Relaxed structures: Fm-3m Pt(100) on I-42d CuBS2(110)

8 cells of Pt(100) on 2 of CuBS2(110), with [01-1] along [1-11]; the film is strained by +2.8% and −0.4% in the plane and −1.9% along its normal. The learned potential PET-MAD placed the film on the substrate, for up to three pairs of terminations. DFT then relaxed up to 6 Å on each side of the interface, with the rest of the substrate held and the rest of the film rigid, and the same atoms of each slab alone.

The interface (B22Cu22Pt48S44), relaxed in r2SCAN+rVV10:
136
Lattice="5.7163 0 0 -2.7754 11.0907 0 0 0 43.2" pbc="T T F"
S 1.771 0.598 6.728
S 0.383 6.143 6.728
S 4.419 3.592 7.353
S 3.031 9.137 7.353
Cu 2.413 2.559 7.516
Cu 1.025 8.105 7.516
B -0.969 5.457 7.658
B -2.356 11.002 7.658
Cu 2.653 0.029 8.756
S 4.896 0.784 8.754
Cu 1.266 5.575 8.756
S 3.508 6.33 8.754
B -0.667 2.723 8.951
B -2.055 8.269 8.951
S 1.162 3.327 9.175
S -0.226 8.872 9.175
S 4.027 3.298 10.527
S 2.64 8.843 10.527
B 2.168 2.778 10.724
Cu 4.332 5.52 10.727
B 0.781 8.323 10.724
Cu 2.944 11.065 10.727
S 2.088 0.84 10.878
S 0.7 6.385 10.878
S 1.391 3.612 12.287
S 0.003 9.158 12.287
B 2.858 0 12.472
Cu -0.694 2.773 12.472
B 1.47 5.545 12.472
Cu -2.082 8.318 12.472
S 4.714 0.547 12.658
S 3.326 6.092 12.658
S 1.856 0.547 14.045
S 0.468 6.092 14.045
B 0 0 14.231
Cu 2.164 2.773 14.231
B -1.388 5.545 14.231
Cu 0.777 8.318 14.231
S 4.249 3.612 14.417
S 2.861 9.158 14.417
S 4.943 0.84 15.804
S 3.555 6.385 15.804
Cu 2.858 0 15.99
B -0.694 2.773 15.99
Cu 1.47 5.545 15.99
B -2.082 8.318 15.99
S 1.162 3.319 16.176
S -0.226 8.865 16.176
S 4.02 3.319 17.563
S 2.632 8.865 17.563
Cu 0 0 17.748
B 2.164 2.773 17.748
Cu -1.388 5.545 17.748
B 0.777 8.318 17.748
S 2.085 0.84 17.934
S 0.697 6.385 17.934
S 1.391 3.612 19.321
S 0.003 9.158 19.321
B 2.858 0 19.507
Cu -0.694 2.773 19.507
B 1.47 5.545 19.507
Cu -2.082 8.318 19.507
S 4.714 0.547 19.693
S 3.326 6.092 19.693
S 1.849 0.566 21.089
S 0.475 6.091 21.064
B -1.374 5.527 21.245
Cu 2.116 2.806 21.312
Cu 0.822 8.325 21.261
B -2.774 11.084 21.268
S 4.225 3.595 21.46
S 2.911 9.159 21.481
S 4.902 0.826 22.841
S 3.573 6.387 22.773
Cu 1.519 5.424 22.921
B -1.936 8.299 23.021
Cu 0.04 11.066 23.041
B 4.979 2.753 23.058
S -0.117 8.862 23.249
S 1.081 3.248 23.283
S 3.839 3.378 24.555
S 2.786 8.738 24.625
Cu -1.334 5.554 24.676
Cu 2.635 10.948 24.726
S 0.734 6.319 24.792
B 0.91 8.166 24.78
B 2.027 2.663 24.875
S 2.261 0.775 25.075
Pt 3.845 0.388 26.729
Pt 1.242 3.201 26.716
Pt -1.889 8.663 26.731
Pt 4.223 3.198 26.788
Pt 0.846 8.746 26.773
Pt 0.867 0.459 26.86
Pt 1.116 5.878 26.953
Pt 3.865 5.949 27.089
Pt 2.403 10.16 28.739
Pt -0.425 1.806 28.836
Pt 2.473 1.799 28.799
Pt -0.433 7.391 28.843
Pt 2.416 7.406 28.848
Pt -0.463 10.128 28.777
Pt -0.363 4.536 28.882
Pt 2.461 4.535 28.885
Pt 3.808 0.405 30.748
Pt 1.005 8.758 30.734
Pt 0.956 0.423 30.755
Pt 1.02 3.182 30.766
Pt 3.871 3.176 30.782
Pt 1.007 5.985 30.77
Pt 3.864 5.985 30.776
Pt -1.857 8.775 30.756
Pt -0.452 1.813 32.677
Pt 2.406 1.813 32.677
Pt -0.431 4.585 32.677
Pt 2.427 4.585 32.677
Pt -0.41 7.358 32.677
Pt 2.448 7.358 32.677
Pt -0.39 10.131 32.677
Pt 2.468 10.131 32.677
Pt 0.969 0.425 34.599
Pt 3.827 0.425 34.599
Pt 0.989 3.198 34.599
Pt 3.847 3.198 34.599
Pt 1.01 5.971 34.599
Pt 3.868 5.971 34.599
Pt -1.828 8.743 34.599
Pt 1.031 8.743 34.599
Pt -0.449 1.814 36.475
Pt 2.409 1.814 36.475
Pt -0.428 4.586 36.475
Pt 2.43 4.586 36.475
Pt -0.408 7.359 36.475
Pt 2.45 7.359 36.475
Pt -0.387 10.132 36.475
Pt 2.471 10.132 36.475

The strained slab of Fm-3m Pt(100) alone (Pt48), relaxed in r2SCAN+rVV10:
48
Lattice="5.7163 0 0 -2.7754 11.0907 0 0 0 23.04" pbc="T T F"
Pt 0.992 0.407 6.775
Pt 3.85 0.407 6.775
Pt 1.013 3.18 6.775
Pt 3.87 3.18 6.775
Pt 1.034 5.952 6.775
Pt 3.891 5.952 6.775
Pt -1.805 8.725 6.775
Pt 1.055 8.725 6.775
Pt -0.427 1.793 8.651
Pt 2.431 1.793 8.651
Pt -0.407 4.566 8.651
Pt 2.452 4.566 8.652
Pt -0.386 7.339 8.651
Pt 2.472 7.339 8.652
Pt -0.365 10.111 8.651
Pt 2.493 10.111 8.652
Pt 0.991 0.406 10.562
Pt 3.849 0.406 10.562
Pt 1.011 3.179 10.562
Pt 3.869 3.179 10.562
Pt 1.032 5.952 10.562
Pt 3.89 5.952 10.562
Pt -1.805 8.724 10.562
Pt 1.053 8.724 10.562
Pt -0.428 1.792 12.479
Pt 2.43 1.792 12.479
Pt -0.407 4.565 12.479
Pt 2.451 4.565 12.479
Pt -0.387 7.338 12.479
Pt 2.471 7.338 12.479
Pt -0.366 10.11 12.479
Pt 2.492 10.11 12.479
Pt 0.992 0.405 14.401
Pt 3.85 0.405 14.401
Pt 1.013 3.178 14.401
Pt 3.871 3.178 14.401
Pt 1.034 5.95 14.401
Pt 3.892 5.95 14.401
Pt -1.804 8.723 14.401
Pt 1.054 8.723 14.401
Pt -0.425 1.793 16.277
Pt 2.433 1.793 16.277
Pt -0.405 4.566 16.277
Pt 2.454 4.566 16.277
Pt -0.384 7.339 16.277
Pt 2.474 7.339 16.277
Pt -0.363 10.111 16.277
Pt 2.495 10.111 16.277
